Relaxed structures: NbW2Mo

The outermost plane of Mo on both faces of a (010) film of NbW2Mo was replaced by V, Co or Ta. The film has 16 atoms in its cell. They relaxed, at the in-plane lattice that an earlier step gave it.

A (010) film of NbW2Mo, about 9 Å thick (on the ordered crystal's own axes), relaxed in PBEsol:
16
Lattice="9.0124 0 0 0 3.1679 0 0 0 19.7172" pbc="T T F"
Nb 4.506 1.584 6.495
W 2.192 0 6.621
W 6.82 0 6.621
Mo 0 1.584 6.569
Mo 4.506 0 8.707
W 2.272 1.584 8.734
W 6.74 1.584 8.734
Nb 0 0 8.77
Nb 4.506 1.584 10.947
W 2.234 0 10.983
W 6.779 0 10.983
Mo 0 1.584 11.01
Mo 4.506 0 13.148
W 2.314 1.584 13.096
W 6.698 1.584 13.096
Nb 0 0 13.223

A (010) film of NbW2Mo, about 9 Å thick (on the ordered crystal's own axes), relaxed in r2SCAN:
16
Lattice="9.0124 0 0 0 3.1679 0 0 0 19.7172" pbc="T T F"
Nb 4.506 1.584 6.449
Mo 0 1.584 6.523
W 2.191 0 6.589
W 6.822 0 6.589
Mo 4.506 0 8.696
W 2.275 1.584 8.72
W 6.738 1.584 8.72
Nb 0 0 8.757
W 2.231 0 10.997
W 6.781 0 10.997
Mo 0 1.584 11.021
Nb 4.506 1.584 10.96
W 2.316 1.584 13.128
W 6.697 1.584 13.128
Mo 4.506 0 13.195
Nb 0 0 13.268

A (010) film of NbW2Mo, about 9 Å thick (on the ordered crystal's own axes), with V for the outermost Mo, relaxed in PBEsol:
16
Lattice="9.0124 0 0 0 3.1679 0 0 0 19.7281" pbc="T T F"
Nb 4.506 1.584 6.519
W 2.163 0 6.625
W 6.85 0 6.625
V 0 1.584 6.642
Mo 4.506 0 8.701
W 2.26 1.584 8.735
W 6.752 1.584 8.735
Nb 0 0 8.789
Nb 4.506 1.584 10.939
W 2.246 0 10.993
W 6.766 0 10.993
Mo 0 1.584 11.027
V 4.506 0 13.086
W 2.343 1.584 13.103
W 6.669 1.584 13.103
Nb 0 0 13.209

A (010) film of NbW2Mo, about 9 Å thick (on the ordered crystal's own axes), with V for the outermost Mo, relaxed in r2SCAN:
16
Lattice="9.0124 0 0 0 3.1679 0 0 0 19.7281" pbc="T T F"
Nb 4.506 1.584 6.471
W 2.156 0 6.589
W 6.856 0 6.589
V 0 1.584 6.599
Mo 4.506 0 8.684
W 2.262 1.584 8.722
W 6.751 1.584 8.722
Nb 0 0 8.78
Nb 4.506 1.584 10.948
W 2.244 0 11.006
W 6.768 0 11.006
Mo 0 1.584 11.044
V 4.506 0 13.129
W 2.35 1.584 13.139
W 6.663 1.584 13.139
Nb 0 0 13.257

A (010) film of NbW2Mo, about 9 Å thick (on the ordered crystal's own axes), with Co for the outermost Mo, relaxed in PBEsol:
16
Lattice="9.0124 0 0 0 3.1679 0 0 0 19.7281" pbc="T T F"
Nb 4.506 1.584 6.503
W 2.187 0 6.658
W 6.825 0 6.658
Co 0 1.584 6.841
Nb 0 0 8.747
Mo 4.506 0 8.703
W 2.276 1.584 8.739
W 6.737 1.584 8.739
W 2.231 0 10.989
W 6.782 0 10.989
Mo 0 1.584 11.025
Nb 4.506 1.584 10.981
Co 4.506 0 12.887
W 2.319 1.584 13.07
W 6.694 1.584 13.07
Nb 0 0 13.225

A (010) film of NbW2Mo, about 9 Å thick (on the ordered crystal's own axes), with Co for the outermost Mo, relaxed in r2SCAN:
16
Lattice="9.0124 0 0 0 3.1679 0 0 0 19.7281" pbc="T T F"
Nb 4.506 1.584 6.459
W 2.171 0 6.621
W 6.841 0 6.621
Co 0 1.584 6.822
Nb 0 0 8.743
Mo 4.506 0 8.689
W 2.279 1.584 8.721
W 6.733 1.584 8.721
W 2.227 0 11.007
W 6.785 0 11.007
Mo 0 1.584 11.039
Nb 4.506 1.584 10.985
Co 4.506 0 12.906
W 2.335 1.584 13.107
W 6.677 1.584 13.107
Nb 0 0 13.269

A (010) film of NbW2Mo, about 9 Å thick (on the ordered crystal's own axes), with Ta for the outermost Mo, relaxed in PBEsol:
16
Lattice="9.0124 0 0 0 3.1679 0 0 0 19.7281" pbc="T T F"
Ta 0 1.584 6.481
Nb 4.506 1.584 6.499
W 2.254 0 6.605
W 6.758 0 6.605
Mo 4.506 0 8.732
W 2.271 1.584 8.733
W 6.741 1.584 8.733
Nb 0 0 8.781
Nb 4.506 1.584 10.947
W 2.235 0 10.995
W 6.777 0 10.995
Mo 0 1.584 10.996
W 2.252 1.584 13.123
W 6.761 1.584 13.123
Nb 0 0 13.229
Ta 4.506 0 13.247

A (010) film of NbW2Mo, about 9 Å thick (on the ordered crystal's own axes), with Ta for the outermost Mo, relaxed in r2SCAN:
16
Lattice="9.0124 0 0 0 3.1679 0 0 0 19.7281" pbc="T T F"
Ta 0 1.584 6.442
Nb 4.506 1.584 6.453
W 2.253 0 6.569
W 6.76 0 6.569
Mo 4.506 0 8.716
W 2.274 1.584 8.719
W 6.738 1.584 8.719
Nb 0 0 8.771
W 2.232 0 11.009
W 6.78 0 11.009
Mo 0 1.584 11.012
Nb 4.506 1.584 10.957
W 2.254 1.584 13.16
W 6.759 1.584 13.16
Nb 0 0 13.275
Ta 4.506 0 13.286
